Relaxed structures from a DFT study of As substituting for Si at the Σ13 (510)[001] symmetric tilt grain boundary in diamond-cubic Si

They can include metastable forms and reference structures, such as a clean host or a free molecule. Learned potentials proposed many of the starting structures, and made any amorphous part.

A periodic cell (AsSi231), relaxed in r2SCAN:
232
Lattice="10.8885 0 0 5.4442 13.8801 0 0 0 31.4618" pbc="T T T"
Si 5.045 6.418 0.221
Si 10.489 6.418 0.22
Si 5.803 10.139 0.286
Si 11.247 10.139 0.286
Si 4.027 8.53 0.52
Si 9.472 8.529 0.519
Si 3.291 4.958 0.942
Si 8.735 4.957 0.942
Si 5.907 2.291 1.014
Si 11.351 2.291 1.014
Si 6.97 6.298 1.74
Si 12.415 6.298 1.739
Si 8.003 12.913 1.994
Si 13.447 12.913 1.994
Si 6.308 11.191 2.311
Si 11.752 11.191 2.311
Si 4.544 3.69 2.416
Si 9.989 3.691 2.417
Si 8.404 8.018 2.613
Si 13.847 8.018 2.614
Si 1.582 1.038 2.751
Si 7.027 1.039 2.751
Si 9.877 12.279 3.322
Si 15.321 12.278 3.321
Si 5.811 5.3 3.491
Si 11.255 5.301 3.492
Si 7.236 9.667 3.836
Si 12.676 9.667 3.837
Si 3.055 2.57 3.853
Si 8.499 2.57 3.855
Si 4.372 6.98 4.299
Si 9.816 6.981 4.299
Si 0.256 0.054 4.415
Si 5.7 0.055 4.416
Si 1.766 4.219 4.986
Si 7.21 4.22 4.988
Si 8.607 11.18 4.982
Si 14.049 11.18 4.98
Si 5.793 8.571 5.367
Si 11.233 8.572 5.371
Si 4.383 1.601 5.539
Si 9.829 1.599 5.539
Si 7.155 12.815 5.944
Si 12.596 12.812 5.946
Si 3.082 5.897 5.964
Si 8.526 5.898 5.965
Si 5.792 3.192 6.57
Si 11.237 3.192 6.568
Si 4.502 10.13 6.566
Si 9.943 10.132 6.576
Si 7.138 7.493 7.006
Si 12.58 7.488 7.005
Si 3.047 0.497 7.103
Si 8.485 0.498 7.101
Si 4.43 4.842 7.571
Si 9.876 4.841 7.569
Si 5.826 11.769 7.6
Si 11.268 11.775 7.607
Si 8.542 9.049 8.125
Si 13.991 9.048 8.11
Si 1.714 2.104 8.16
Si 7.155 2.104 8.164
Si 5.773 6.446 8.625
Si 11.213 6.445 8.627
Si 9.863 13.332 8.718
Si 15.324 13.34 8.707
Si 3.075 3.75 9.165
Si 8.516 3.754 9.163
Si 7.226 10.706 9.155
Si 12.661 10.673 9.151
Si 5.805 1.041 9.762
Si 11.248 1.054 9.763
Si 4.412 7.998 9.78
Si 9.872 8.007 9.784
Si 7.102 5.342 10.193
Si 12.545 5.338 10.193
Si 13.921 12.284 10.305
Si 8.522 12.253 10.36
Si 4.488 2.718 10.748
Si 9.929 2.726 10.746
Si 5.913 9.595 10.727
Si 11.321 9.644 10.749
Si 2.975 6.878 11.319
Si 8.423 6.884 11.312
Si 7.104 13.848 11.415
Si 12.532 13.849 11.447
Si 5.774 4.368 11.876
Si 11.216 4.371 11.879
As 4.513 11.161 11.896
Si 9.958 11.159 11.898
Si 3.089 1.642 12.246
Si 8.529 1.647 12.239
Si 7.161 8.541 12.428
Si 12.588 8.535 12.401
Si 4.297 5.891 12.983
Si 9.741 5.899 12.984
Si 11.125 12.807 13.121
Si 5.718 12.87 13.143
Si 1.816 3.251 13.318
Si 7.26 3.253 13.32
Si 9.035 9.635 13.425
Si 14.451 9.591 13.466
Si 5.285 7.893 13.74
Si 10.72 7.906 13.739
Si 4.247 0.642 13.997
Si 9.673 0.655 14.002
Si 3.181 4.65 14.726
Si 8.627 4.653 14.724
Si 6.002 1.989 14.794
Si 11.451 1.982 14.791
Si 6.754 12.283 15.23
Si 12.184 12.302 15.217
Si 8.534 10.684 15.45
Si 2.318 0.525 15.507
Si 7.751 0.533 15.52
Si 13.974 10.713 15.453
Si 10.519 3.749 16.02
Si 5.075 3.753 16.023
Si 5.844 7.464 15.959
Si 11.287 7.46 15.951
Si 6.857 5.349 16.254
Si 12.3 5.347 16.254
Si 7.601 8.922 16.672
Si 13.049 8.921 16.654
Si 10.426 11.594 16.749
Si 4.986 11.596 16.757
Si 3.918 7.582 17.47
Si 9.364 7.58 17.471
Si 2.881 0.967 17.724
Si 8.327 0.972 17.729
Si 4.577 2.69 18.041
Si 10.023 2.691 18.043
Si 11.795 10.187 18.138
Si 6.348 10.186 18.151
Si 2.482 5.864 18.346
Si 7.927 5.865 18.346
Si 9.304 12.844 18.484
Si 14.747 12.847 18.487
Si 1.011 1.604 19.053
Si 6.454 1.605 19.055
Si 5.077 8.578 19.224
Si 10.528 8.58 19.219
Si 3.653 4.215 19.567
Si 9.097 4.215 19.568
Si 7.834 11.309 19.588
Si 13.278 11.308 19.584
Si 6.514 6.899 20.032
Si 11.959 6.899 20.032
Si 10.63 13.828 20.148
Si 16.076 13.829 20.15
Si 2.282 2.703 20.714
Si 7.726 2.704 20.715
Si 9.127 9.659 20.716
Si 14.567 9.66 20.718
Si 5.095 5.308 21.102
Si 10.539 5.309 21.102
Si 6.505 12.283 21.271
Si 11.949 12.282 21.268
Si 3.734 1.069 21.681
Si 9.178 1.07 21.681
Si 7.809 7.982 21.696
Si 13.251 7.982 21.698
Si 6.386 3.75 22.305
Si 11.83 3.749 22.304
Si 5.095 10.69 22.3
Si 10.54 10.69 22.3
Si 3.75 6.387 22.741
Si 9.194 6.388 22.741
Si 7.84 13.386 22.837
Si 13.284 13.385 22.835
Si 5.064 2.111 23.342
Si 10.508 2.111 23.342
Si 6.457 9.04 23.298
Si 11.9 9.039 23.3
Si 2.341 4.829 23.852
Si 7.785 4.829 23.853
Si 9.177 11.78 23.894
Si 14.621 11.78 23.894
Si 5.12 7.434 24.357
Si 10.563 7.434 24.358
Si 1.028 0.551 24.455
Si 6.472 0.55 24.454
Si 3.664 3.191 24.89
Si 9.108 3.191 24.89
Si 7.817 10.129 24.894
Si 13.261 10.129 24.895
Si 6.457 5.871 25.514
Si 11.901 5.871 25.514
Si 5.084 12.837 25.497
Si 10.528 12.837 25.497
Si 3.784 8.537 25.923
Si 9.228 8.537 25.924
Si 2.374 1.632 26.093
Si 7.819 1.631 26.092
Si 5.004 4.238 26.479
Si 10.449 4.238 26.479
Si 6.399 11.159 26.476
Si 11.844 11.159 26.476
Si 7.909 6.992 27.047
Si 13.354 6.992 27.047
Si 3.792 0.04 27.163
Si 9.236 0.04 27.163
Si 6.376 2.726 27.625
Si 11.82 2.726 27.625
Si 5.111 9.509 27.61
Si 10.555 9.509 27.61
Si 7.799 12.24 27.971
Si 13.243 12.24 27.971
Si 3.734 5.336 28.14
Si 9.178 5.336 28.14
Si 6.583 7.976 28.712
Si 12.028 7.976 28.711
Si 5.207 1.078 28.848
Si 10.651 1.078 28.848
Si 9.065 10.63 29.047
Si 14.509 10.63 29.047
Si 1.858 4.249 29.151
Si 7.302 4.249 29.151
Si 5.606 5.97 29.469
Si 11.051 5.97 29.468
Si 6.64 13.238 29.723
Si 12.084 13.238 29.723
Si 7.703 9.229 30.448
Si 13.147 9.229 30.448
Si 4.873 11.898 30.522
Si 10.317 11.899 30.521
Si 4.139 1.592 30.942
Si 9.583 1.592 30.942
Si 2.362 3.197 31.176
Si 7.806 3.197 31.176
Si 8.565 13.361 31.242
Si 14.009 13.361 31.242

A periodic cell (AsSi231), relaxed in r2SCAN:
232
Lattice="10.8885 0 0 5.4442 13.8801 0 0 0 31.4618" pbc="T T T"
Si 5.043 6.421 0.219
Si 10.488 6.421 0.219
Si 5.802 10.139 0.286
Si 11.246 10.139 0.286
Si 4.025 8.532 0.52
Si 9.47 8.532 0.52
Si 3.29 4.96 0.94
Si 8.734 4.96 0.94
Si 5.905 2.291 1.013
Si 11.349 2.291 1.014
Si 6.967 6.299 1.738
Si 12.411 6.298 1.739
Si 8 12.911 1.993
Si 13.444 12.911 1.994
Si 6.304 11.19 2.311
Si 11.748 11.19 2.311
Si 4.542 3.691 2.414
Si 9.986 3.691 2.414
Si 8.4 8.019 2.612
Si 13.843 8.019 2.612
Si 1.578 1.037 2.75
Si 7.023 1.037 2.749
Si 9.871 12.276 3.322
Si 15.315 12.276 3.322
Si 5.807 5.302 3.489
Si 11.251 5.301 3.49
Si 7.228 9.666 3.835
Si 12.672 9.666 3.836
Si 3.051 2.57 3.85
Si 8.496 2.57 3.851
Si 4.367 6.98 4.297
Si 9.812 6.98 4.298
Si 0.251 0.053 4.414
Si 5.696 0.053 4.413
Si 1.761 4.219 4.985
Si 7.205 4.22 4.984
Si 8.599 11.178 4.981
Si 14.043 11.178 4.981
Si 5.784 8.571 5.367
Si 11.228 8.572 5.369
Si 4.377 1.597 5.536
Si 9.821 1.597 5.537
Si 7.146 12.811 5.946
Si 12.59 12.812 5.946
Si 3.075 5.898 5.963
Si 8.52 5.897 5.964
Si 5.787 3.191 6.565
Si 11.232 3.189 6.568
Si 4.493 10.13 6.569
Si 9.936 10.13 6.571
Si 7.129 7.49 7.005
Si 12.574 7.491 7.006
Si 3.04 0.494 7.101
Si 8.483 0.495 7.102
Si 4.425 4.84 7.565
Si 9.87 4.84 7.567
Si 5.814 11.769 7.605
Si 11.26 11.769 7.606
Si 8.534 9.051 8.118
Si 13.983 9.05 8.118
Si 1.705 2.097 8.161
Si 7.148 2.101 8.158
Si 5.762 6.444 8.624
Si 11.206 6.445 8.625
Si 9.851 13.328 8.718
Si 15.296 13.328 8.719
Si 3.065 3.749 9.159
Si 8.509 3.75 9.161
Si 7.209 10.689 9.154
Si 12.66 10.69 9.151
Si 5.794 1.044 9.757
Si 11.24 1.04 9.763
Si 4.423 8.007 9.779
Si 9.862 8.007 9.777
Si 7.095 5.341 10.191
Si 12.54 5.339 10.19
Si 8.499 12.247 10.352
Si 13.947 12.249 10.355
Si 4.48 2.719 10.741
Si 9.927 2.72 10.742
Si 5.872 9.641 10.748
Si 11.313 9.644 10.734
Si 2.975 6.879 11.311
Si 8.412 6.887 11.313
Si 7.083 13.837 11.431
Si 12.532 13.848 11.421
Si 5.772 4.366 11.878
Si 11.214 4.37 11.879
Si 9.936 11.149 11.88
Si 4.5 11.159 11.891
Si 3.071 1.644 12.233
Si 8.526 1.643 12.237
Si 7.147 8.547 12.406
Si 12.571 8.528 12.389
Si 4.297 5.895 12.979
Si 9.736 5.899 12.975
Si 5.667 12.805 13.121
Si 11.088 12.821 13.075
Si 1.812 3.249 13.316
Si 7.267 3.251 13.316
Si 9.024 9.632 13.417
Si 14.462 9.591 13.368
Si 5.284 7.896 13.738
Si 10.711 7.905 13.729
Si 9.685 0.641 13.987
Si 4.239 0.654 13.982
Si 3.184 4.643 14.715
Si 8.627 4.653 14.717
Si 6.015 1.975 14.782
Si 11.451 1.977 14.791
Si 6.754 12.284 15.206
Si 12.09 12.322 15.189
Si 8.523 10.68 15.443
As 13.958 10.716 15.416
Si 2.319 0.517 15.507
Si 7.762 0.505 15.508
Si 11.281 7.456 15.938
Si 5.088 3.735 16.015
Si 10.528 3.744 16.015
Si 5.847 7.471 15.954
Si 12.309 5.35 16.248
Si 6.858 5.351 16.251
Si 7.602 8.925 16.676
Si 13.02 8.924 16.685
Si 5.104 11.62 16.835
Si 10.411 11.581 16.755
Si 3.93 7.607 17.465
Si 9.368 7.587 17.469
Si 2.887 0.966 17.721
Si 8.332 0.962 17.719
Si 4.587 2.684 18.04
Si 10.028 2.684 18.036
Si 6.405 10.187 18.199
Si 11.798 10.216 18.159
Si 2.493 5.876 18.339
Si 7.935 5.862 18.343
Si 9.307 12.845 18.492
Si 14.758 12.844 18.489
Si 1.019 1.603 19.049
Si 6.466 1.6 19.053
Si 5.089 8.589 19.23
Si 10.537 8.585 19.219
Si 3.665 4.219 19.56
Si 9.105 4.21 19.564
Si 7.875 11.312 19.628
Si 13.294 11.312 19.599
Si 6.523 6.902 20.031
Si 11.968 6.904 20.03
Si 10.64 13.827 20.149
Si 16.087 13.829 20.15
Si 2.289 2.707 20.708
Si 7.735 2.699 20.715
Si 9.158 9.66 20.74
Si 14.579 9.663 20.729
Si 5.105 5.309 21.1
Si 10.546 5.309 21.097
Si 6.512 12.283 21.279
Si 11.958 12.284 21.276
Si 3.741 1.071 21.677
Si 9.187 1.067 21.684
Si 7.818 7.987 21.696
Si 13.259 7.985 21.7
Si 6.394 3.747 22.303
Si 11.838 3.751 22.301
Si 5.104 10.692 22.311
Si 10.563 10.69 22.319
Si 3.759 6.389 22.739
Si 9.202 6.389 22.738
Si 7.847 13.39 22.84
Si 13.292 13.387 22.841
Si 5.069 2.111 23.341
Si 10.515 2.113 23.342
Si 6.466 9.041 23.302
Si 11.916 9.038 23.313
Si 2.347 4.83 23.851
Si 7.792 4.83 23.851
Si 9.183 11.782 23.897
Si 14.625 11.78 23.9
Si 5.127 7.436 24.357
Si 10.569 7.435 24.359
Si 1.034 0.552 24.457
Si 6.476 0.551 24.456
Si 3.668 3.191 24.888
Si 9.114 3.191 24.889
Si 7.824 10.131 24.897
Si 13.272 10.129 24.905
Si 6.463 5.872 25.513
Si 11.907 5.872 25.514
Si 5.089 12.839 25.5
Si 10.532 12.838 25.5
Si 3.794 8.537 25.929
Si 9.234 8.538 25.925
Si 2.378 1.633 26.094
Si 7.822 1.633 26.092
Si 5.008 4.239 26.477
Si 10.453 4.239 26.478
Si 6.403 11.159 26.477
Si 11.847 11.159 26.479
Si 7.913 6.994 27.047
Si 13.358 6.994 27.047
Si 3.795 0.041 27.165
Si 9.239 0.041 27.164
Si 6.378 2.727 27.625
Si 11.822 2.727 27.626
Si 5.116 9.51 27.614
Si 10.558 9.509 27.612
Si 7.801 12.241 27.972
Si 13.245 12.242 27.972
Si 3.736 5.336 28.139
Si 9.181 5.337 28.139
Si 6.587 7.977 28.713
Si 12.03 7.977 28.712
Si 5.208 1.079 28.849
Si 10.652 1.079 28.849
Si 9.065 10.63 29.047
Si 14.51 10.631 29.047
Si 7.303 4.251 29.149
Si 1.859 4.251 29.15
Si 5.608 5.972 29.468
Si 11.052 5.972 29.468
Si 6.639 13.238 29.723
Si 12.084 13.238 29.723
Si 7.703 9.231 30.449
Si 13.147 9.231 30.448
Si 4.873 11.899 30.522
Si 10.317 11.899 30.521
Si 4.137 1.591 30.942
Si 9.581 1.591 30.942
Si 2.361 3.199 31.175
Si 7.806 3.199 31.175
Si 8.563 13.36 31.242
Si 14.007 13.36 31.242

A periodic cell (AsSi231), relaxed in r2SCAN:
232
Lattice="10.8885 0 0 5.4442 13.8801 0 0 0 31.4618" pbc="T T T"
Si 5.044 6.419 0.218
Si 10.488 6.419 0.219
Si 5.801 10.139 0.285
Si 11.245 10.139 0.285
Si 4.026 8.53 0.518
Si 9.47 8.53 0.518
Si 3.289 4.958 0.939
Si 8.734 4.958 0.94
Si 5.904 2.29 1.012
Si 11.347 2.29 1.012
Si 6.967 6.297 1.737
Si 12.412 6.297 1.738
Si 7.999 12.91 1.992
Si 13.444 12.91 1.993
Si 6.304 11.189 2.311
Si 11.748 11.19 2.31
Si 4.54 3.689 2.413
Si 9.986 3.689 2.413
Si 8.399 8.018 2.611
Si 13.844 8.018 2.611
Si 1.575 1.035 2.747
Si 7.021 1.036 2.748
Si 9.871 12.276 3.321
Si 15.315 12.275 3.322
Si 5.806 5.3 3.488
Si 11.25 5.3 3.488
Si 3.046 2.568 3.847
Si 8.493 2.568 3.849
Si 7.229 9.666 3.836
Si 12.673 9.666 3.834
Si 4.368 6.98 4.296
Si 9.812 6.979 4.296
Si 0.251 0.052 4.414
Si 5.695 0.053 4.413
Si 1.76 4.218 4.983
Si 7.204 4.217 4.981
Si 8.6 11.178 4.982
Si 14.044 11.177 4.983
Si 5.785 8.572 5.369
Si 11.229 8.573 5.366
Si 4.371 1.596 5.531
Si 9.818 1.596 5.535
Si 7.146 12.811 5.947
Si 12.59 12.811 5.946
Si 3.075 5.897 5.96
Si 8.518 5.896 5.96
Si 5.782 3.187 6.556
Si 11.228 3.189 6.563
Si 4.495 10.13 6.574
Si 9.94 10.131 6.572
Si 7.132 7.49 7.005
Si 12.575 7.491 7.002
Si 3.04 0.494 7.101
Si 8.484 0.494 7.101
Si 4.427 4.839 7.56
Si 9.867 4.84 7.563
Si 5.817 11.769 7.61
Si 11.263 11.77 7.608
Si 7.138 2.097 8.149
Si 8.539 9.052 8.119
Si 13.981 9.05 8.121
Si 1.7 2.099 8.155
Si 5.761 6.444 8.621
Si 11.202 6.449 8.617
Si 9.853 13.328 8.719
Si 15.297 13.33 8.72
Si 3.061 3.749 9.149
Si 8.494 3.747 9.146
Si 7.216 10.689 9.159
Si 12.661 10.692 9.159
Si 5.798 1.041 9.761
Si 11.24 1.045 9.762
Si 4.425 8.006 9.782
Si 9.867 8.011 9.782
Si 7.098 5.345 10.185
Si 12.539 5.34 10.173
Si 8.508 12.251 10.359
Si 13.953 12.251 10.361
Si 4.476 2.72 10.729
Si 9.907 2.718 10.724
Si 5.875 9.642 10.749
Si 11.319 9.647 10.748
Si 2.951 6.888 11.308
Si 8.414 6.888 11.313
Si 7.088 13.845 11.431
Si 12.535 13.844 11.431
Si 11.18 4.385 11.836
Si 5.777 4.349 11.864
Si 4.506 11.156 11.897
Si 9.947 11.159 11.898
Si 3.089 1.642 12.234
Si 8.525 1.644 12.24
Si 7.143 8.54 12.409
Si 12.588 8.549 12.412
Si 4.324 5.915 12.936
Si 9.739 5.906 12.979
Si 5.682 12.806 13.118
Si 11.121 12.812 13.118
Si 1.74 3.222 13.247
Si 7.262 3.257 13.316
Si 9.019 9.631 13.422
Si 14.468 9.63 13.423
Si 10.717 7.911 13.735
Si 5.272 7.908 13.753
Si 9.689 0.645 13.992
Si 4.248 0.658 13.996
As 3.176 4.615 14.712
Si 8.633 4.652 14.714
Si 6.023 1.985 14.796
Si 11.454 1.98 14.797
Si 6.756 12.3 15.211
Si 12.196 12.297 15.209
Si 8.533 10.692 15.446
Si 13.978 10.694 15.444
Si 2.331 0.532 15.513
Si 7.772 0.525 15.515
Si 11.302 7.479 15.946
Si 10.52 3.743 16.015
Si 5.858 7.453 15.961
Si 5.189 3.734 16.09
Si 6.915 5.361 16.271
Si 12.269 5.359 16.294
Si 7.609 8.925 16.669
Si 13.059 8.927 16.671
Si 4.987 11.6 16.744
Si 10.432 11.595 16.745
Si 3.931 7.585 17.474
Si 9.373 7.592 17.48
Si 2.887 0.968 17.73
Si 8.333 0.974 17.728
Si 10.03 2.695 18.049
Si 4.58 2.685 18.073
Si 6.35 10.191 18.142
Si 11.8 10.194 18.144
Si 2.513 5.871 18.355
Si 7.954 5.883 18.369
Si 9.313 12.842 18.483
Si 14.758 12.848 18.483
Si 1.018 1.608 19.058
Si 6.467 1.601 19.065
Si 5.089 8.586 19.225
Si 10.54 8.588 19.225
Si 3.661 4.216 19.587
Si 9.109 4.218 19.577
Si 7.838 11.311 19.582
Si 13.285 11.315 19.583
Si 6.522 6.906 20.038
Si 11.964 6.899 20.031
Si 16.082 13.83 20.149
Si 10.635 13.824 20.151
Si 2.284 2.704 20.722
Si 7.735 2.707 20.721
Si 9.128 9.661 20.716
Si 14.572 9.663 20.717
Si 5.105 5.313 21.111
Si 10.547 5.31 21.109
Si 6.511 12.283 21.269
Si 11.956 12.281 21.271
Si 3.74 1.07 21.683
Si 9.186 1.07 21.683
Si 7.814 7.984 21.701
Si 13.259 7.983 21.695
Si 6.393 3.751 22.309
Si 11.835 3.752 22.312
Si 5.1 10.692 22.3
Si 10.544 10.69 22.3
Si 3.755 6.39 22.745
Si 9.199 6.389 22.745
Si 7.845 13.386 22.837
Si 13.289 13.387 22.836
Si 5.069 2.113 23.343
Si 10.512 2.112 23.346
Si 6.46 9.042 23.301
Si 11.903 9.038 23.298
Si 2.347 4.831 23.857
Si 7.791 4.831 23.857
Si 9.181 11.78 23.894
Si 14.625 11.781 23.894
Si 5.124 7.437 24.36
Si 10.568 7.435 24.36
Si 1.032 0.551 24.455
Si 6.476 0.551 24.455
Si 3.669 3.191 24.891
Si 9.112 3.191 24.892
Si 7.82 10.131 24.895
Si 13.264 10.13 24.892
Si 6.46 5.872 25.516
Si 11.905 5.871 25.516
Si 5.087 12.838 25.497
Si 10.531 12.838 25.497
Si 3.786 8.538 25.924
Si 9.231 8.537 25.924
Si 2.378 1.632 26.093
Si 7.821 1.632 26.093
Si 5.007 4.239 26.48
Si 10.451 4.239 26.48
Si 6.402 11.16 26.476
Si 11.846 11.159 26.474
Si 7.912 6.993 27.047
Si 13.356 6.994 27.047
Si 3.795 0.04 27.163
Si 9.239 0.04 27.163
Si 6.377 2.726 27.626
Si 11.822 2.726 27.625
Si 5.112 9.51 27.61
Si 10.556 9.51 27.61
Si 7.8 12.241 27.971
Si 13.244 12.241 27.97
Si 3.735 5.336 28.14
Si 9.179 5.336 28.14
Si 6.584 7.976 28.711
Si 12.028 7.976 28.711
Si 5.207 1.079 28.848
Si 10.651 1.079 28.848
Si 9.065 10.631 29.046
Si 14.509 10.631 29.047
Si 1.858 4.25 29.15
Si 7.302 4.25 29.15
Si 5.607 5.971 29.467
Si 11.051 5.971 29.468
Si 6.639 13.238 29.722
Si 12.083 13.238 29.721
Si 7.702 9.23 30.447
Si 13.146 9.23 30.447
Si 4.872 11.899 30.52
Si 10.316 11.899 30.52
Si 4.137 1.591 30.941
Si 9.58 1.592 30.94
Si 2.36 3.198 31.175
Si 7.804 3.198 31.175
Si 8.563 13.36 31.242
Si 14.007 13.36 31.241

A periodic cell (AsSi231), relaxed in r2SCAN:
232
Lattice="10.8885 0 0 5.4442 13.8801 0 0 0 31.4618" pbc="T T T"
Si 5.046 6.418 0.219
Si 10.49 6.418 0.219
Si 5.803 10.138 0.285
Si 11.247 10.138 0.286
Si 4.028 8.529 0.519
Si 9.472 8.529 0.518
Si 3.292 4.957 0.94
Si 8.736 4.956 0.94
Si 5.907 2.289 1.012
Si 11.352 2.289 1.013
Si 6.971 6.296 1.738
Si 12.415 6.297 1.737
Si 8.004 12.91 1.993
Si 13.447 12.909 1.994
Si 6.308 11.189 2.31
Si 11.751 11.187 2.312
Si 4.546 3.689 2.414
Si 9.989 3.689 2.414
Si 8.404 8.017 2.612
Si 13.848 8.017 2.612
Si 1.582 1.036 2.749
Si 7.025 1.036 2.748
Si 9.876 12.276 3.322
Si 15.32 12.275 3.322
Si 5.811 5.299 3.49
Si 11.255 5.299 3.488
Si 8.498 2.568 3.85
Si 7.235 9.665 3.835
Si 12.679 9.664 3.838
Si 3.057 2.567 3.851
Si 4.374 6.98 4.297
Si 9.819 6.979 4.296
Si 0.258 0.051 4.413
Si 5.702 0.052 4.414
Si 1.768 4.217 4.981
Si 7.211 4.217 4.984
Si 8.606 11.177 4.983
Si 14.05 11.178 4.983
Si 5.792 8.572 5.369
Si 11.235 8.57 5.372
Si 4.383 1.596 5.537
Si 9.825 1.596 5.533
Si 7.152 12.81 5.947
Si 12.597 12.811 5.947
Si 3.081 5.896 5.961
Si 8.524 5.898 5.959
Si 5.795 3.188 6.566
Si 11.238 3.187 6.559
Si 4.502 10.131 6.574
Si 9.947 10.131 6.572
Si 7.139 7.491 7.005
Si 12.587 7.489 7.01
Si 3.051 0.489 7.1
Si 8.494 0.493 7.1
Si 4.434 4.843 7.562
Si 9.878 4.838 7.556
Si 5.828 11.768 7.611
Si 11.271 11.769 7.61
Si 1.711 2.096 8.149
Si 8.546 9.05 8.118
Si 13.991 9.051 8.122
Si 7.156 2.094 8.159
Si 5.768 6.447 8.622
Si 11.201 6.447 8.621
Si 9.861 13.327 8.72
Si 15.301 13.328 8.72
Si 8.507 3.763 9.146
Si 3.083 3.731 9.151
Si 7.224 10.685 9.159
Si 12.67 10.691 9.159
Si 5.807 1.038 9.762
Si 11.266 1.03 9.756
Si 4.431 8.007 9.78
Si 9.876 8.014 9.783
Si 12.596 5.364 10.148
Si 7.097 5.342 10.189
Si 8.519 12.243 10.358
Si 13.962 12.248 10.363
Si 4.497 2.72 10.741
Si 9.892 2.671 10.707
Si 5.885 9.638 10.749
Si 11.33 9.645 10.749
Si 2.988 6.894 11.328
Si 8.414 6.893 11.297
Si 7.096 13.828 11.432
Si 12.538 13.837 11.43
Si 5.774 4.371 11.875
As 11.217 4.365 11.867
Si 4.514 11.152 11.896
Si 9.957 11.155 11.898
Si 3.096 1.625 12.217
Si 8.521 1.638 12.254
Si 7.151 8.539 12.416
Si 12.597 8.547 12.411
Si 4.306 5.898 12.985
Si 9.69 5.943 13.015
Si 5.681 12.802 13.118
Si 11.124 12.807 13.118
Si 7.261 3.259 13.317
Si 1.853 3.21 13.351
Si 9.027 9.629 13.421
Si 14.473 9.631 13.422
Si 5.277 7.907 13.74
Si 10.733 7.918 13.75
Si 9.687 0.635 13.996
Si 4.247 0.652 13.991
Si 8.622 4.642 14.738
Si 3.185 4.667 14.729
Si 6.009 1.99 14.79
Si 11.434 1.985 14.802
Si 6.751 12.299 15.211
Si 12.192 12.296 15.213
Si 8.53 10.69 15.444
Si 13.971 10.69 15.443
Si 2.323 0.536 15.508
Si 7.76 0.529 15.513
Si 5.08 3.75 16.024
Si 10.525 3.757 16.031
Si 5.841 7.467 15.953
Si 11.287 7.466 15.962
Si 6.853 5.354 16.262
Si 12.303 5.355 16.26
Si 7.599 8.925 16.665
Si 13.046 8.925 16.668
Si 4.981 11.595 16.742
Si 10.425 11.594 16.744
Si 3.918 7.584 17.472
Si 9.359 7.585 17.473
Si 2.882 0.972 17.725
Si 8.326 0.97 17.727
Si 4.576 2.693 18.046
Si 10.019 2.692 18.049
Si 6.344 10.19 18.142
Si 11.788 10.189 18.144
Si 2.485 5.869 18.352
Si 7.926 5.869 18.352
Si 9.302 12.844 18.48
Si 14.748 12.844 18.481
Si 1.01 1.606 19.055
Si 6.454 1.606 19.055
Si 5.079 8.582 19.223
Si 10.522 8.582 19.223
Si 3.653 4.218 19.571
Si 9.096 4.218 19.572
Si 7.831 11.31 19.582
Si 13.275 11.31 19.583
Si 6.512 6.903 20.034
Si 11.955 6.902 20.034
Si 10.628 13.829 20.145
Si 16.073 13.828 20.146
Si 2.281 2.705 20.715
Si 7.725 2.704 20.716
Si 9.12 9.662 20.717
Si 14.565 9.661 20.717
Si 5.095 5.311 21.105
Si 10.539 5.311 21.105
Si 6.504 12.284 21.268
Si 11.948 12.284 21.267
Si 3.733 1.07 21.68
Si 9.178 1.07 21.68
Si 7.807 7.983 21.698
Si 13.25 7.983 21.697
Si 6.385 3.751 22.305
Si 11.829 3.751 22.305
Si 5.093 10.691 22.298
Si 10.537 10.692 22.299
Si 3.748 6.389 22.742
Si 9.193 6.389 22.743
Si 7.839 13.386 22.835
Si 13.283 13.386 22.834
Si 5.062 2.112 23.341
Si 10.507 2.112 23.341
Si 6.454 9.04 23.299
Si 11.898 9.04 23.299
Si 2.34 4.83 23.853
Si 7.784 4.83 23.854
Si 9.175 11.781 23.893
Si 14.62 11.781 23.893
Si 5.118 7.435 24.358
Si 10.563 7.435 24.358
Si 1.027 0.551 24.453
Si 6.471 0.551 24.453
Si 3.663 3.191 24.89
Si 9.107 3.191 24.89
Si 7.816 10.13 24.893
Si 13.26 10.13 24.893
Si 6.456 5.871 25.514
Si 11.9 5.871 25.514
Si 5.083 12.837 25.496
Si 10.527 12.837 25.496
Si 3.783 8.537 25.923
Si 9.227 8.537 25.923
Si 2.373 1.631 26.092
Si 7.818 1.631 26.091
Si 5.004 4.238 26.479
Si 10.448 4.238 26.479
Si 6.399 11.159 26.475
Si 11.843 11.159 26.475
Si 7.909 6.992 27.046
Si 13.353 6.992 27.046
Si 3.792 0.04 27.163
Si 9.236 0.04 27.163
Si 6.375 2.726 27.625
Si 11.82 2.726 27.625
Si 5.11 9.509 27.609
Si 10.554 9.509 27.609
Si 7.799 12.24 27.971
Si 13.243 12.24 27.971
Si 3.733 5.336 28.139
Si 9.178 5.336 28.139
Si 6.583 7.976 28.711
Si 12.027 7.976 28.711
Si 5.206 1.077 28.847
Si 10.65 1.077 28.848
Si 9.065 10.63 29.047
Si 14.509 10.63 29.047
Si 1.857 4.249 29.15
Si 7.302 4.249 29.15
Si 5.606 5.97 29.467
Si 11.05 5.97 29.467
Si 6.639 13.238 29.722
Si 12.083 13.238 29.722
Si 7.703 9.229 30.447
Si 13.147 9.229 30.447
Si 4.873 11.898 30.521
Si 10.318 11.898 30.521
Si 4.138 1.591 30.941
Si 9.583 1.59 30.942
Si 2.362 3.197 31.174
Si 7.807 3.196 31.174
Si 8.565 13.36 31.241
Si 14.008 13.359 31.242
